Relaxed surfaces of SrAs2Cu3 (P-3m1)

Miller indices refer to the conventional cell with roughly a = 4.1 Å, c = 7.3 Å. A slab's termination, or an adsorbate's site, needn't be the most stable one. Unless it was free, the lattice is the bulk crystal's, which may come from another functional.

A (01-12) slab (10 As, 15 Cu and 5 Sr atoms), relaxed in r2SCAN+rVV10 with the first 8 atoms held:
30
Lattice="4.0867 0 0 0 10.1583 0 0 0 26.6674" pbc="T T F"
As 0 0.2 11.352
As 2.043 7.198 12.777
Cu 0 8.516 13.142
Sr 0 4.932 13.334
Cu 2.043 10.011 13.334
Cu 0 1.349 13.526
As 2.043 2.666 13.89
As 0 9.664 15.316
As 2.043 2.489 7.615
Sr 0 0.065 8.137
Cu 0 3.396 8.231
As 2.043 7.912 8.457
Cu 2.043 4.739 8.668
Cu 0 6.706 8.719
As 0 4.815 10.183
Cu 2.043 6.356 10.506
Cu 2.043 9.125 10.666
Sr 2.043 2.406 10.839
Cu 0 7.738 10.928
Cu 0 2.126 15.74
Sr 2.043 7.458 15.828
Cu 2.043 0.74 16.001
Cu 2.043 3.509 16.161
As 0 5.049 16.484
Cu 0 3.158 17.948
Cu 2.043 5.125 18
As 2.043 1.953 18.21
Cu 0 6.469 18.437
Sr 0 9.799 18.53
As 2.043 7.375 19.052

A (11-20) slab (10 As, 15 Cu and 5 Sr atoms), relaxed in r2SCAN+rVV10 with the first 6 atoms held:
30
Lattice="7.0784 0 0 0 7.2861 0 0 0 23.5734" pbc="T T F"
Sr 0 0 11.787
As 2.359 2.013 11.787
Cu 4.719 2.704 11.787
Cu 0 3.643 11.787
Cu 2.359 4.582 11.787
As 4.719 5.273 11.787
Sr 0 0 7.504
As 2.179 2.139 7.529
As 4.899 5.147 7.529
Cu 4.531 2.839 7.9
Cu 0 3.643 7.906
Cu 2.548 4.447 7.9
Sr 3.539 0 9.565
As 5.934 1.984 9.667
As 1.145 5.302 9.667
Cu 1.233 2.607 9.769
Cu 5.845 4.679 9.769
Cu 3.539 3.643 9.951
Cu 3.539 3.643 13.623
Cu 1.233 2.607 13.805
Cu 5.845 4.679 13.805
As 5.934 1.984 13.906
As 1.145 5.302 13.906
Sr 3.539 0 14.008
Cu 4.531 2.839 15.674
Cu 0 3.643 15.667
Cu 2.548 4.447 15.674
As 2.179 2.139 16.044
As 4.899 5.147 16.044
Sr 0 0 16.07

A (10-10) slab (16 As, 24 Cu and 8 Sr atoms), relaxed in r2SCAN+rVV10 with the first 20 atoms held:
48
Lattice="7.2861 0 0 0 8.1734 0 0 0 29.5568" pbc="T T F"
As 2.013 0 12.419
Cu 4.582 0 12.419
As 2.013 4.087 12.419
Cu 4.582 4.087 12.419
Cu 2.704 2.043 13.599
As 5.273 2.043 13.599
Cu 2.704 6.13 13.599
As 5.273 6.13 13.599
Sr 0 0 14.778
Cu 3.643 0 14.778
Sr 0 4.087 14.778
Cu 3.643 4.087 14.778
As 2.013 2.043 15.958
Cu 4.582 2.043 15.958
As 2.013 6.13 15.958
Cu 4.582 6.13 15.958
Cu 2.704 0 17.138
As 5.273 0 17.138
Cu 2.704 4.087 17.138
As 5.273 4.087 17.138
Sr 0.18 4.087 7.828
As 2.148 1.967 8.784
As 2.148 6.207 8.784
Cu 0.766 0 8.935
Cu 4.498 2.027 9.21
Cu 4.498 6.146 9.21
As 5.683 0 9.362
Cu 2.822 4.087 9.862
Cu 3.123 0 9.976
As 5.347 4.087 9.983
Sr 7.217 2.022 11.209
Sr 7.217 6.151 11.209
Cu 3.149 2.075 11.28
Cu 3.149 6.098 11.28
Cu 4.137 2.012 18.277
Sr 0.069 2.065 18.348
Sr 0.069 6.109 18.348
Cu 4.137 6.162 18.277
As 1.939 0 19.574
Cu 4.163 4.087 19.581
Cu 4.464 0 19.695
As 1.603 4.087 20.194
Cu 2.788 2.059 20.347
Cu 2.788 6.114 20.347
Cu 6.52 4.087 20.622
As 5.138 2.12 20.773
As 5.138 6.053 20.773
Sr 7.106 0 21.729

A (10-10) slab (24 As, 36 Cu and 12 Sr atoms), relaxed in r2SCAN+rVV10 with the first 20 atoms held:
72
Lattice="7.2861 0 0 0 8.1734 0 0 0 36.6352" pbc="T T F"
As 2.013 2.043 15.958
Cu 4.582 2.043 15.958
As 2.013 6.13 15.958
Cu 4.582 6.13 15.958
Cu 2.704 0 17.138
As 5.273 0 17.138
Cu 2.704 4.087 17.138
As 5.273 4.087 17.138
Sr 0 2.043 18.318
Cu 3.643 2.043 18.318
Sr 0 6.13 18.318
Cu 3.643 6.13 18.318
As 2.013 0 19.497
Cu 4.582 0 19.497
As 2.013 4.087 19.497
Cu 4.582 4.087 19.497
Cu 2.704 2.043 20.677
As 5.273 2.043 20.677
Cu 2.704 6.13 20.677
As 5.273 6.13 20.677
Sr 0.404 4.087 7.72
As 2.26 1.976 8.747
As 2.26 6.197 8.747
Cu 0.848 0 8.94
Cu 4.577 2.018 9.266
Cu 4.577 6.156 9.266
As 5.783 0 9.538
As 5.549 4.087 9.821
Cu 3.151 0 9.938
Cu 2.977 4.087 9.93
Sr 0.143 2.059 11.182
Sr 0.143 6.115 11.182
Cu 3.348 2.045 11.406
Cu 3.348 6.128 11.406
Cu 4.865 0 11.894
Cu 4.741 4.087 12.129
As 2.255 0 12.44
As 2.165 4.087 12.417
As 5.37 2.031 13.508
As 5.37 6.142 13.508
Cu 2.811 2.093 13.761
Cu 2.811 6.081 13.761
Cu 4.113 0 14.359
Cu 4.181 4.087 14.587
Sr 0.09 0 14.757
Sr 0.091 4.087 14.77
Sr 7.196 0 21.878
Sr 7.195 4.087 21.865
Cu 3.105 4.087 22.048
Cu 3.173 0 22.276
Cu 4.475 2.093 22.874
Cu 4.475 6.081 22.874
As 1.917 2.031 23.127
As 1.917 6.142 23.127
As 5.031 0 24.195
As 5.121 4.087 24.218
Cu 2.545 4.087 24.506
Cu 2.421 0 24.741
Cu 3.938 2.045 25.23
Cu 3.938 6.128 25.23
Sr 7.144 2.059 25.454
Sr 7.144 6.115 25.454
Cu 4.135 0 26.697
Cu 4.309 4.087 26.705
As 1.738 4.087 26.815
As 1.503 0 27.097
Cu 2.709 2.018 27.369
Cu 2.709 6.156 27.369
Cu 6.438 0 27.695
As 5.026 1.976 27.888
As 5.026 6.197 27.888
Sr 6.882 4.087 28.915

A (01-11) slab (20 As, 30 Cu and 10 Sr atoms), relaxed in r2SCAN+rVV10 with the first 30 atoms held:
60
Lattice="8.1734 0 0 -2.0434 8.1002 0 0 0 31.3175" pbc="T T F"
As 2.043 7.32 12.294
As 6.13 7.32 12.294
Sr 2.043 1.546 12.475
Sr 6.13 1.546 12.475
As 0 3.873 12.657
As 4.087 3.873 12.657
Cu 2.043 5.01 13.416
Cu 6.13 5.01 13.416
Cu 0 6.37 14.067
Cu 4.087 6.37 14.067
Cu 2.043 7.73 14.718
Cu 6.13 7.73 14.718
As 2.043 0.766 15.477
As 6.13 0.766 15.477
Sr 0 3.093 15.659
Sr 4.087 3.093 15.659
As 2.043 5.419 15.84
As 6.13 5.419 15.84
Cu 0 6.556 16.6
Cu 4.087 6.556 16.6
Cu 2.043 7.916 17.251
Cu 6.13 7.916 17.251
Cu 2.043 1.176 17.901
Cu 6.13 1.176 17.901
As 0 2.313 18.661
As 4.087 2.313 18.661
Sr 2.043 4.639 18.842
Sr 6.13 4.639 18.842
As 0 6.965 19.024
As 4.087 6.965 19.024
Cu 0 3.544 8.296
Cu 2.087 4.767 8.671
Cu 6.086 4.769 8.674
As 0.008 5.918 8.732
As 4.08 5.941 8.935
Sr 4.075 0.049 9.211
Sr -2.03 8.098 9.21
As 1.998 2.434 9.274
As 6.176 2.431 9.275
Cu 4.088 3.665 9.967
Cu -0.002 2.958 10.558
Cu 1.984 4.492 11.089
Cu 6.189 4.495 11.091
Cu 0.001 6.179 11.313
Cu 4.086 6.126 11.426
Cu 0 0.06 19.892
Cu 4.086 0.007 20.004
Cu 2.102 1.694 20.229
Cu 6.071 1.69 20.227
Cu 4.088 3.228 20.759
Cu -0.002 2.52 21.35
As 2.088 3.751 22.043
As 6.084 3.755 22.043
Sr 0.012 6.137 22.106
Sr 4.074 6.188 22.108
As 0.007 0.244 22.382
As 4.079 0.268 22.586
Cu 1.999 1.418 22.646
Cu 6.174 1.416 22.643
Cu 4.087 2.642 23.022

A (0001) slab (8 As, 12 Cu and 4 Sr atoms), relaxed in r2SCAN+rVV10:
24
Lattice="4.0867 0 0 0 7.0784 0 0 0 29.9723" pbc="T T F"
Cu 0 7.04 8.351
Cu 0 2.394 8.682
Cu 2.043 5.81 8.909
As 2.043 1.144 9.017
As 0 4.694 9.146
Sr 2.043 3.467 11.207
Sr 0 7.025 11.4
As 2.043 5.783 13.284
As 0 2.34 13.364
Cu 2.043 0.98 14.08
Cu 0 4.822 14.146
Cu 2.043 3.428 14.507
Cu 0 0.111 15.465
Cu 2.043 5.796 15.826
Cu 0 2.559 15.892
As 2.043 1.199 16.609
As 0 4.835 16.689
Sr 2.043 3.592 18.573
Sr 0 0.072 18.765
As 2.043 5.923 20.827
As 0 2.395 20.955
Cu 0 4.807 21.063
Cu 2.043 1.145 21.29
Cu 2.043 3.578 21.622

A (0001) slab (12 As, 18 Cu and 6 Sr atoms), relaxed in r2SCAN+rVV10:
36
Lattice="4.0867 0 0 0 7.0784 0 0 0 37.2584" pbc="T T F"
Cu 0 6.964 8.305
Cu 0 2.318 8.639
Cu 2.043 5.735 8.867
As 2.043 1.068 8.973
As 0 4.618 9.103
Sr 2.043 3.389 11.162
Sr 0 6.949 11.354
As 2.043 5.706 13.243
As 0 2.265 13.316
Cu 2.043 0.907 14.026
Cu 0 4.746 14.109
Cu 2.043 3.351 14.464
Cu 0 0.043 15.419
Cu 0 2.497 15.841
Cu 2.043 5.724 15.775
As 2.043 1.141 16.557
As 0 4.768 16.656
Sr 2.043 3.518 18.562
Sr 0 0.021 18.696
As 2.043 5.85 20.602
As 0 2.399 20.702
Cu 2.043 1.043 21.417
Cu 0 4.894 21.484
Cu 2.043 3.496 21.839
Cu 0 0.188 22.794
Cu 2.043 5.871 23.15
Cu 0 2.632 23.232
As 2.043 1.274 23.943
As 0 4.912 24.016
Sr 2.043 3.669 25.905
Sr 0 0.15 26.097
As 2.043 5.999 28.155
As 0 2.471 28.286
Cu 0 4.883 28.391
Cu 2.043 1.221 28.62
Cu 2.043 3.654 28.953

A (01-11) slab (10 As, 15 Cu and 5 Sr atoms), relaxed in r2SCAN+rVV10 with the first 13 atoms held:
30
Lattice="4.0867 0 0 -2.0434 8.1002 0 0 0 30.6665" pbc="T T F"
As 2.043 7.32 12.294
Sr 2.043 1.546 12.475
As 0 3.873 12.657
Cu 2.043 5.01 13.416
Cu 0 6.37 14.067
Cu 2.043 7.73 14.718
As 2.043 0.766 15.477
Sr 0 3.093 15.659
As 2.043 5.419 15.84
Cu 0 6.556 16.6
Cu 2.043 7.916 17.251
Cu 2.043 1.176 17.901
As 0 2.313 18.661
Cu 0 2.952 8.193
Cu 2.043 4.375 8.677
As 0 5.596 8.717
As 2.043 2.033 8.991
Sr 2.043 7.817 9.138
Cu 0 3.777 10.374
Cu 2.043 5.001 11.042
Cu 0 6.288 11.387
Sr 2.043 4.752 18.846
As 0 7.041 19.069
Cu 0 0.119 19.955
Cu 2.043 1.905 20.141
Cu 0 2.581 21.474
As 2.043 3.807 21.884
Sr 0 6.151 22.119
As 0 0.3 22.452
Cu 2.043 1.471 22.545

A (01-13) slab (24 As, 36 Cu and 12 Sr atoms), relaxed in r2SCAN+rVV10 with the first 34 atoms held:
72
Lattice="8.1734 0 0 -2.0434 12.8772 0 0 0 27.4153" pbc="T T F"
Cu 2.043 9.402 11.599
Cu 6.13 9.402 11.599
As 0 5.03 11.714
As 4.087 5.03 11.714
Cu 0 7.898 11.705
Cu 4.087 7.898 11.705
As 0 10.765 11.696
As 4.087 10.765 11.696
Cu 2.043 6.394 11.812
Cu 6.13 6.394 11.812
Sr 2.043 2.918 12.706
Sr 6.13 2.918 12.706
Cu 0 12.32 13.601
Cu 4.087 12.32 13.601
As 0 0.806 13.699
As 4.087 0.806 13.699
As 2.043 7.948 13.716
As 6.13 7.948 13.716
Cu 2.043 10.816 13.708
Cu 6.13 10.816 13.708
Cu 0 9.312 13.814
Cu 4.087 9.312 13.814
Sr 0 5.836 14.709
Sr 4.087 5.836 14.709
Cu 0 2.361 15.604
Cu 4.087 2.361 15.604
Cu 2.043 0.857 15.71
Cu 6.13 0.857 15.71
As 2.043 3.724 15.701
As 6.13 3.724 15.701
As 0 10.866 15.719
As 4.087 10.866 15.719
Cu 2.043 12.23 15.817
Cu 6.13 12.23 15.817
As 6.13 12.224 7.623
As 2.044 12.038 7.766
Cu 2.106 0.329 8.079
Cu 6.068 0.329 8.079
Cu 0 1.634 8.317
Sr 0.011 9.885 8.663
Sr 4.076 9.885 8.664
As 2.046 7.608 9.436
As 6.128 7.636 9.448
As 2.053 2.348 9.451
As 6.122 2.347 9.454
Cu 4.095 6.435 9.739
Cu -0.007 6.455 9.741
Cu 4.085 3.531 9.802
Cu 2.034 4.933 9.836
Cu 6.141 4.915 9.855
Cu 0.003 3.456 9.951
Sr 4.087 0.046 10.696
Sr 6.13 12.831 10.782
Sr 2.043 8.801 16.633
Sr 6.13 8.708 16.719
Cu 2.04 5.298 17.464
Cu 0.01 3.822 17.579
Cu 4.076 3.839 17.56
Cu 6.132 5.224 17.613
Cu 2.051 2.299 17.675
Cu 6.122 2.319 17.676
As -0.003 1.146 17.979
As 4.089 1.119 17.967
As -0.01 6.406 17.964
As 4.095 6.407 17.961
Sr -0.011 11.747 18.752
Sr 4.097 11.747 18.751
Cu 2.043 7.121 19.099
Cu -0.062 8.426 19.337
Cu 4.149 8.426 19.336
As 6.13 9.594 19.649
As 2.043 9.408 19.793

A (11-22) slab (12 As, 18 Cu and 6 Sr atoms), relaxed in r2SCAN+rVV10 with the first 14 atoms held:
36
Lattice="7.0784 0 0 0 8.354 0 0 0 25.9054" pbc="T T F"
As 1.18 3.599 11.077
As 2.359 8.111 11.264
Cu 4.719 0.359 11.602
Cu 0 1.178 12.062
Sr 3.539 5.355 12.062
Cu 2.359 1.997 12.521
As 4.719 2.6 12.859
As 5.899 7.111 13.046
Cu 1.18 7.714 13.385
Cu 3.539 0.179 13.844
Sr 0 4.356 13.844
Cu 5.899 0.997 14.303
As 1.18 1.6 14.641
As 2.359 6.112 14.829
As 2.189 2.027 7.783
Cu 4.6 2.605 8.411
Sr 3.505 7.602 8.364
Cu 0.13 3.058 8.758
Cu 2.536 3.957 9.104
As 4.761 4.827 9.144
As 5.901 0.834 9.272
Cu 1.104 1.077 9.777
Cu 3.334 1.924 10.322
Sr 7.057 6.388 10.277
Cu 5.777 3.043 10.751
Cu 4.841 6.668 15.154
Sr 3.561 3.323 15.628
Cu 0.206 7.787 15.584
Cu 2.435 0.28 16.128
As 4.717 0.523 16.633
As 5.857 4.884 16.762
Cu 1.004 5.754 16.802
Cu 3.409 6.653 17.147
Sr 0.035 2.109 17.541
Cu 6.017 7.106 17.494
As 1.35 7.684 18.123

A (12-31) slab (16 As, 24 Cu and 8 Sr atoms), relaxed in r2SCAN+rVV10 with the first 18 atoms held:
48
Lattice="8.354 0 0 -3.356 9.588 0 0 0 25.6566" pbc="T T F"
As 6.598 0.044 10.914
Sr 3.998 6.625 10.989
As 4.755 3.618 11.064
Cu 4.358 1.212 11.378
Cu 0.821 8.282 11.647
Cu 0.64 5.763 11.916
As 0.243 3.357 12.23
Sr 1 0.35 12.305
As -1.6 6.931 12.38
Cu 6.357 4.525 12.694
Cu 6.176 2.006 12.963
Cu 2.639 9.076 13.232
As 2.242 6.67 13.546
Sr 2.999 3.662 13.621
As 3.755 0.655 13.696
Cu 0.002 7.837 14.009
Cu -0.179 5.319 14.279
Cu -0.359 2.8 14.548
As -0.924 2.735 8.148
Cu -0.468 5.128 8.226
Cu -0.25 7.638 8.175
Sr 4.898 9.414 8.2
As 5.938 6.553 8.406
Cu 5.71 4.137 8.965
As 2.956 0.344 9.164
Cu 5.347 1.603 9.156
As 1.382 6.271 9.317
Cu 1.641 8.662 9.407
Sr 1.923 3.288 9.536
Cu -1.249 7.919 10.283
Cu -1.278 5.423 10.499
Cu 7.098 2.517 10.62
As 7.696 0.379 14.855
Sr 5.015 6.917 15.046
As 5.704 3.883 15.062
Cu 5.299 1.461 15.294
Cu 1.726 7.141 15.673
Sr 2.143 0.504 16.379
Cu -0.953 4.695 16.486
As -0.642 7.09 16.572
Cu 3.177 9.141 16.708
Cu 7.156 2.086 16.8
As 0.981 3.315 16.751
Cu 1.132 5.586 17.421
As 4.956 1.036 17.718
Sr 4.036 3.928 17.74
As 3.155 6.871 17.654
Cu 1.164 8.237 17.747

A (12-31) slab (32 As, 48 Cu and 16 Sr atoms), relaxed in r2SCAN+rVV10 with the first 38 atoms held:
96
Lattice="10.1583 0 0 -4.6385 15.7698 0 0 0 25.9256" pbc="T T F"
Sr 7.692 1.922 10.989
Sr 0.294 9.807 10.989
As 4.604 2.202 11.064
As -2.794 10.087 11.064
Cu 2.464 3.371 11.378
Cu 5.224 11.256 11.378
Cu 0.147 4.374 11.647
Cu 2.907 12.259 11.647
Cu 7.988 5.377 11.916
Cu 0.589 13.262 11.916
As 5.848 6.546 12.23
As -1.55 14.431 12.23
Sr 2.76 6.826 12.305
Sr 5.52 14.711 12.305
As -0.328 7.105 12.38
As 2.432 14.99 12.38
Cu 4.931 0.39 12.694
Cu 7.69 8.275 12.694
Cu 2.613 1.393 12.963
Cu 5.373 9.278 12.963
Cu 0.296 2.395 13.232
Cu 3.055 10.28 13.232
As 8.314 3.565 13.546
As 0.916 11.45 13.546
Sr 5.226 3.845 13.621
Sr -2.172 11.729 13.621
As 2.138 4.124 13.696
As 4.898 12.009 13.696
Cu -0.002 5.294 14.009
Cu 2.758 13.179 14.009
Cu 7.839 6.296 14.279
Cu 0.441 14.181 14.279
Cu 5.522 7.299 14.548
Cu -1.877 15.184 14.548
As 0.622 0.584 14.861
Sr 7.692 0.863 14.936
As 3.382 8.469 14.861
Sr 0.294 8.748 14.936
As -1.692 15.735 8.137
Sr 10.072 0.101 8.164
Cu 7.872 6.612 8.194
As 5.729 7.792 8.184
Sr 2.696 7.922 8.189
Cu 2.696 13.483 8.175
Cu 0.403 14.511 8.221
As -0.357 8.096 8.305
As 7.033 0.114 8.395
Cu 0.184 5.786 8.686
Cu 4.847 1.126 8.961
Cu 2.621 2.333 9.106
Cu -2.532 8.872 9.097
As 2.286 4.841 9.245
Cu 5.337 10.169 9.173
As 4.905 12.862 9.184
As 0.864 12.397 9.323
Cu 0.323 3.457 9.423
As 8.351 4.566 9.432
Cu 3.039 11.365 9.405
Sr -2.134 12.862 9.541
Sr 5.332 4.956 9.554
Cu -1.21 6.986 10.308
Cu 3.26 14.34 10.283
Cu 0.906 15.171 10.5
Cu 2.824 0.351 10.601
Cu 5.535 8.234 10.634
As 0.665 1.592 10.831
As 3.386 9.488 10.835
As 4.6 1.183 15.09
As 7.321 9.078 15.094
Cu 2.451 2.436 15.292
Cu 5.162 10.319 15.324
Cu 2.441 11.269 15.426
Cu -0.962 3.684 15.618
Cu 0.087 12.1 15.642
Sr 2.654 5.715 16.371
Sr 5.482 13.578 16.385
As -0.365 6.104 16.494
Cu 7.663 7.214 16.503
Cu 0.308 15.075 16.521
As 2.483 14.043 16.602
As 5.7 5.829 16.68
As -1.558 13.578 16.742
Cu 2.649 0.501 16.752
Cu 0.359 1.798 16.828
Cu 5.365 8.338 16.82
Cu 3.139 9.545 16.965
Cu 7.802 4.884 17.24
As 0.953 10.557 17.531
As 8.343 2.574 17.62
Sr 5.29 2.748 17.737
As 2.257 2.879 17.742
Cu 0.114 4.058 17.732
Cu 2.944 11.93 17.705
Sr -2.086 10.57 17.762
As 5.04 10.705 17.789
Cu 0.652 12.957 17.75

A (22-41) slab (22 As, 33 Cu and 11 Sr atoms), relaxed in r2SCAN+rVV10 with the first 25 atoms held:
66
Lattice="7.0784 0 0 3.5392 14.7149 0 0 0 26.25" pbc="T T F"
Cu 8.258 9.61 11.111
Cu 3.539 10.54 11.241
Cu 5.899 11.469 11.372
As 8.258 12.154 11.468
Sr 3.539 14.147 11.747
As 2.359 1.426 12.027
Cu 4.719 2.111 12.123
Cu 7.078 3.04 12.253
Cu 2.359 3.97 12.383
As 4.719 4.654 12.479
Sr 7.078 6.648 12.759
As 2.359 8.642 13.038
Cu 4.719 9.326 13.134
Cu 7.078 10.256 13.265
Cu 9.438 11.186 13.395
As 4.719 11.87 13.491
Sr 7.078 13.864 13.771
As 5.899 1.143 14.05
Cu 1.18 1.827 14.146
Cu 3.539 2.757 14.277
Cu 5.899 3.686 14.407
As 1.18 4.371 14.503
Sr 3.539 6.364 14.782
As 5.899 8.358 15.062
Cu 8.258 9.042 15.158
Sr 0.081 0.149 7.684
As 2.337 2.034 7.781
Cu 4.586 2.746 8.29
As 4.939 5.106 8.299
Cu 7.047 3.64 8.468
Cu 2.545 4.28 8.463
Sr 7.105 7.312 8.506
As 9.291 9.498 8.838
Cu 4.625 10.101 9.188
As 4.891 12.469 9.208
Cu 7.151 10.879 9.318
Cu 9.621 11.794 9.437
Sr 7.115 14.551 9.687
As 6.012 1.754 9.974
Cu 1.375 2.413 10.087
As 1.235 5.048 10.31
Cu 3.718 3.569 10.444
Cu 5.976 4.535 10.472
Sr 3.553 7.044 10.503
As 5.921 8.948 10.885
Cu 3.502 9.94 15.066
Cu 5.812 10.999 15.406
As 8.203 11.617 15.628
Sr 3.538 13.538 15.975
As 2.421 0.82 16.15
Cu 4.857 1.554 16.138
Cu 7.234 2.734 16.146
Cu 2.448 3.55 16.367
As 4.737 4.127 16.688
Cu 4.556 8.93 16.974
Sr 7.156 6.023 17.085
As 2.21 8.196 17.221
Cu 7.061 9.798 17.152
Cu 2.56 10.526 17.227
As 4.911 11.144 17.716
Cu 0.954 1.314 17.987
Cu 3.505 2.148 18.094
Sr 7.049 13.269 18.066
Cu 6.073 2.913 18.228
As 5.709 0.607 18.295
As 1.422 3.544 18.586

A (11-21) slab (24 As, 36 Cu and 12 Sr atoms), relaxed in r2SCAN+rVV10 with the first 26 atoms held:
72
Lattice="8.354 0 0 2.3564 12.8236 0 0 0 27.2047" pbc="T T F"
Sr 4.356 5.944 11.635
Sr 9.711 12.356 11.635
As 7.111 4.628 12.179
As 4.112 11.04 12.179
Cu 8.713 2.773 12.365
Cu 5.715 9.185 12.365
Cu 2.178 1.019 12.619
Cu 7.533 7.43 12.619
Cu 9.351 5.676 12.872
Cu 6.353 12.088 12.872
As 2.6 3.821 13.059
As 7.955 10.232 13.059
Sr 5.355 2.505 13.602
Sr 2.356 8.916 13.602
As 8.111 1.189 14.146
As 5.112 7.6 14.146
Cu 6.714 5.745 14.333
Cu 3.715 12.157 14.333
Cu 8.533 3.991 14.586
Cu 5.534 10.402 14.586
Cu 1.997 2.236 14.84
Cu 7.352 8.648 14.84
As 3.599 0.381 15.026
As 8.954 6.793 15.026
Sr 3.356 5.477 15.57
Sr 8.711 11.889 15.57
Sr 2.566 12.796 7.681
As 8.205 5.479 8.12
As 5.315 11.734 8.239
Cu 1.281 3.497 8.611
Cu 6.911 9.865 8.743
Cu 3.158 1.482 8.913
Cu 8.544 7.84 8.897
As 9.179 10.593 8.892
As 3.527 4.101 8.99
Cu 1.92 5.944 9.134
Cu 7.48 12.321 9.071
Sr 6.405 3.224 9.491
Sr 3.574 9.362 9.49
As 0.689 1.711 10.093
As 6.262 7.982 10.105
Cu 4.503 12.639 10.419
Cu 7.85 6.097 10.487
Cu 6.255 10.944 10.776
Cu 1.352 4.374 10.877
Cu 8.355 9.263 10.911
As 4.668 0.88 10.998
Cu 3.173 2.729 11.015
As 1.686 7.374 11.035
As 6.026 4.047 16.17
Cu 4.539 8.692 16.19
As 3.044 10.541 16.207
Cu 7.71 2.158 16.294
Cu 6.359 7.047 16.328
Cu 1.457 0.477 16.429
Cu 8.216 5.324 16.718
Cu 5.565 11.606 16.785
As 1.45 3.439 17.1
As 7.022 9.71 17.111
Sr 4.138 2.059 17.715
Sr 9.66 8.197 17.714
Cu 5.791 5.477 18.071
Cu 2.588 11.924 18.134
As 4.184 7.32 18.215
As 6.887 0.828 18.313
Cu 7.521 3.581 18.307
Cu 4.554 9.939 18.291
Cu 0.801 1.556 18.462
Cu 6.43 7.924 18.594
As 4.753 12.51 18.966
As 7.861 5.942 19.084
Sr 7.502 11.449 19.524
